Relaxed structures: Cmce FeSi2(110) on P21/c Ba2TiO4(001)

1 cell of FeSi2(110) on 1 of Ba2TiO4(001), with [1-10] along [100]; the film is strained by −1.1% and −2.2% in the plane and +1.3% along its normal. The learned potential PET-MAD placed the film on the substrate, for up to three pairs of terminations. DFT then relaxed up to 6 Å on each side of the interface, with the rest of the substrate held and the rest of the film rigid, and the same atoms of each slab alone.

The interface (16 Ba, 32 Fe, 32 O, 64 Si and 8 Ti atoms), relaxed in r2SCAN+rVV10:
152
Lattice="6.0955 0 0 0 7.6536 0 0 0 60.48" pbc="T T F"
Ba 0.071 3.525 7.884
O 4.514 1.701 8.292
O 1.508 1.336 8.404
O 2.599 3.996 8.903
Ti 2.957 2.198 9.024
O 5.449 5.918 8.969
Ba 2.853 6.546 9.095
Ba 5.88 1.068 10.56
O 0.004 3.618 10.566
O 3.131 1.499 10.721
Ti 5.776 5.392 10.652
O 1.185 6.275 11.22
O 4.338 5.856 11.682
Ba 2.499 3.822 11.947
Ba 2.732 0.004 13.02
O 0.939 2.032 13.142
O 4.091 2.486 13.646
Ti 5.623 1.687 14.233
Ba 5.456 5.032 14.307
O 2.043 5.209 14.328
O 5.345 7.57 14.389
O 2.628 0.083 15.81
O 5.93 2.444 15.871
Ba 2.517 2.622 15.892
Ti 2.35 5.966 15.966
O 3.882 5.168 16.553
O 0.938 5.622 17.058
Ba 5.24 7.65 17.179
Ba 5.467 3.823 18.259
O 3.674 1.795 18.381
O 0.73 1.341 18.886
Ti 2.262 2.139 19.472
Ba 2.096 6.448 19.546
O 1.984 3.91 19.628
O 4.778 6.271 19.567
O 5.362 3.744 21.049
Ba 5.252 1.205 21.131
O 2.569 1.383 21.11
Ti 5.085 5.514 21.205
O 0.521 6.312 21.792
O 3.673 5.859 22.297
Ba 1.88 3.83 22.419
O 0.292 1.981 23.406
Ba 2.116 0.039 23.511
O 3.497 2.614 24.114
Ti 5.03 1.758 24.572
O 4.714 7.639 24.82
Ba 4.776 5.06 24.957
O 1.481 5.315 25.122
O 5.467 2.571 26.133
O 2.034 0.229 26.33
Ti 1.682 6.186 26.675
Ba 1.817 2.78 26.761
Ba 4.646 0.368 27.472
O 3.104 5.295 27.522
O 0.122 5.944 27.658
Si 3.14 4.856 29.251
Si 0.047 5.972 29.418
Si 5.805 2.335 29.726
Si 2.6 0.574 29.851
Fe 3.535 2.712 30.136
Fe 1.171 4.068 30.111
Fe 4.149 6.518 30.517
Fe 0.468 0.254 30.652
Si 4.984 4.391 30.761
Si 1.911 6.139 30.938
Si 4.512 0.958 31.329
Si 1.624 2.215 31.266
Si 3.69 3.059 32.437
Si 0.791 4.376 32.351
Si 3.478 6.859 32.704
Si 0.342 0.894 32.866
Fe 4.821 5.038 33.013
Fe 1.242 6.462 33.163
Fe 1.759 2.632 33.575
Fe 4.265 1.214 33.713
Si 2.639 4.741 33.865
Si 5.625 3.022 34.009
Si 5.393 6.852 34.3
Si 2.199 0.542 34.395
Si 4.555 4.727 35.392
Si 1.367 6.09 35.497
Si 1.143 2.284 35.769
Si 4.126 0.561 35.913
Fe 2.496 4.1 36.089
Fe 5.014 2.651 36.223
Fe 5.52 6.481 36.62
Fe 1.935 0.272 36.755
Si 0.308 4.391 36.93
Si 3.29 6.107 37.076
Si 3.07 2.268 37.346
Si 5.974 0.898 37.453
Si 2.232 4.363 38.458
Si 5.139 3.002 38.557
Si 4.909 6.807 38.837
Si 1.804 0.874 38.976
Fe 0.172 4.993 39.156
Fe 2.683 6.437 39.296
Fe 3.197 2.607 39.681
Fe 5.706 1.168 39.82
Si 4.077 4.697 40.001
Si 0.969 2.984 40.142
Si 0.744 6.824 40.415
Si 3.643 0.537 40.523
Si 6.001 4.727 41.525
Si 2.813 6.09 41.63
Si 2.589 2.284 41.902
Si 5.572 0.561 42.046
Fe 3.942 4.1 42.222
Fe 0.364 2.651 42.356
Fe 0.87 6.481 42.753
Fe 3.38 0.272 42.888
Si 1.754 4.391 43.063
Si 4.736 6.107 43.209
Si 4.516 2.268 43.48
Si 1.324 0.898 43.586
Si 3.678 4.363 44.591
Si 0.489 3.002 44.69
Si 0.26 6.807 44.97
Si 3.25 0.874 45.109
Fe 1.618 4.993 45.289
Fe 4.129 6.437 45.429
Fe 4.643 2.607 45.814
Fe 1.056 1.168 45.953
Si 5.522 4.697 46.134
Si 2.415 2.984 46.276
Si 2.19 6.824 46.548
Si 5.089 0.537 46.656
Si 1.351 4.727 47.658
Si 4.258 6.072 47.739
Si 4.032 2.263 48.026
Si 0.926 0.553 48.164
Fe 5.388 4.072 48.326
Fe 1.813 2.645 48.465
Fe 2.318 6.477 48.842
Fe 4.822 0.248 48.987
Si 3.213 4.378 49.179
Si 0.086 6.083 49.32
Si 5.974 2.244 49.596
Si 2.768 0.905 49.703
Si 5.159 4.319 50.706
Si 1.969 3.033 50.822
Si 1.724 6.762 51.059
Si 4.698 0.883 51.24
Fe 3.109 4.966 51.384
Fe 5.58 6.407 51.505
Fe 0.021 2.585 51.864
Fe 2.529 1.142 51.987
Si 0.912 4.715 52.264
Si 3.897 2.988 52.395
Si 0.504 0.483 52.612
Si 3.613 6.847 52.569

The strained slab of Cmce FeSi2(110) alone (32 Fe and 64 Si atoms), relaxed in r2SCAN+rVV10:
96
Lattice="6.0955 0 0 0 7.6536 0 0 0 38.4" pbc="T T F"
Si 3.132 4.825 7.607
Si 0.031 6.08 7.663
Si 5.81 2.254 7.836
Si 2.676 0.577 7.983
Fe 1.112 4.099 8.176
Fe 3.586 2.712 8.341
Fe 4.147 6.53 8.694
Fe 0.517 0.292 8.85
Si 5.029 4.389 8.954
Si 1.915 6.171 9.146
Si 1.65 2.246 9.393
Si 4.552 0.964 9.513
Si 0.84 4.376 10.503
Si 3.737 3.048 10.621
Si 3.523 6.876 10.888
Si 0.392 0.916 11.045
Fe 4.872 5.043 11.192
Fe 1.287 6.466 11.343
Fe 1.802 2.648 11.743
Fe 4.313 1.222 11.898
Si 2.684 4.748 12.039
Si 5.673 3.034 12.191
Si 5.444 6.862 12.48
Si 2.243 0.556 12.572
Si 4.599 4.735 13.57
Si 1.41 6.098 13.675
Si 1.187 2.292 13.947
Si 4.17 0.569 14.091
Fe 2.539 4.108 14.267
Fe 5.057 2.659 14.401
Fe 5.563 6.489 14.798
Fe 1.978 0.28 14.933
Si 0.351 4.399 15.108
Si 3.333 6.115 15.254
Si 3.113 2.276 15.524
Si 6.017 0.907 15.631
Si 2.276 4.371 16.636
Si 5.182 3.01 16.735
Si 4.953 6.816 17.015
Si 1.848 0.882 17.154
Fe 0.216 5.002 17.334
Fe 2.726 6.446 17.474
Fe 3.241 2.615 17.859
Fe 5.75 1.176 17.998
Si 4.12 4.705 18.179
Si 1.013 2.992 18.32
Si 0.787 6.832 18.593
Si 3.687 0.545 18.701
Si 6.044 4.735 19.703
Si 2.856 6.098 19.808
Si 2.633 2.292 20.08
Si 5.616 0.569 20.224
Fe 3.985 4.108 20.4
Fe 0.408 2.659 20.534
Fe 0.914 6.489 20.931
Fe 3.424 0.28 21.066
Si 1.797 4.399 21.241
Si 4.779 6.115 21.387
Si 4.559 2.276 21.657
Si 1.367 0.907 21.764
Si 3.722 4.371 22.769
Si 0.533 3.01 22.868
Si 0.303 6.816 23.148
Si 3.293 0.882 23.287
Fe 1.661 5.002 23.467
Fe 4.172 6.446 23.607
Fe 4.687 2.615 23.992
Fe 1.1 1.176 24.131
Si 5.566 4.705 24.312
Si 2.459 2.992 24.453
Si 2.233 6.832 24.726
Si 5.133 0.545 24.834
Si 1.395 4.735 25.836
Si 4.302 6.08 25.917
Si 4.075 2.271 26.204
Si 0.97 0.561 26.342
Fe 5.431 4.081 26.504
Fe 1.857 2.654 26.643
Fe 2.361 6.485 27.02
Fe 4.866 0.256 27.165
Si 3.257 4.386 27.357
Si 0.13 6.091 27.498
Si 6.018 2.252 27.774
Si 2.811 0.914 27.881
Si 5.202 4.327 28.883
Si 2.013 3.041 29
Si 1.767 6.77 29.237
Si 4.741 0.891 29.418
Fe 3.152 4.974 29.562
Fe 5.623 6.416 29.683
Fe 0.065 2.593 30.042
Fe 2.572 1.15 30.165
Si 0.955 4.723 30.442
Si 3.94 2.996 30.573
Si 3.656 6.855 30.747
Si 0.548 0.491 30.791
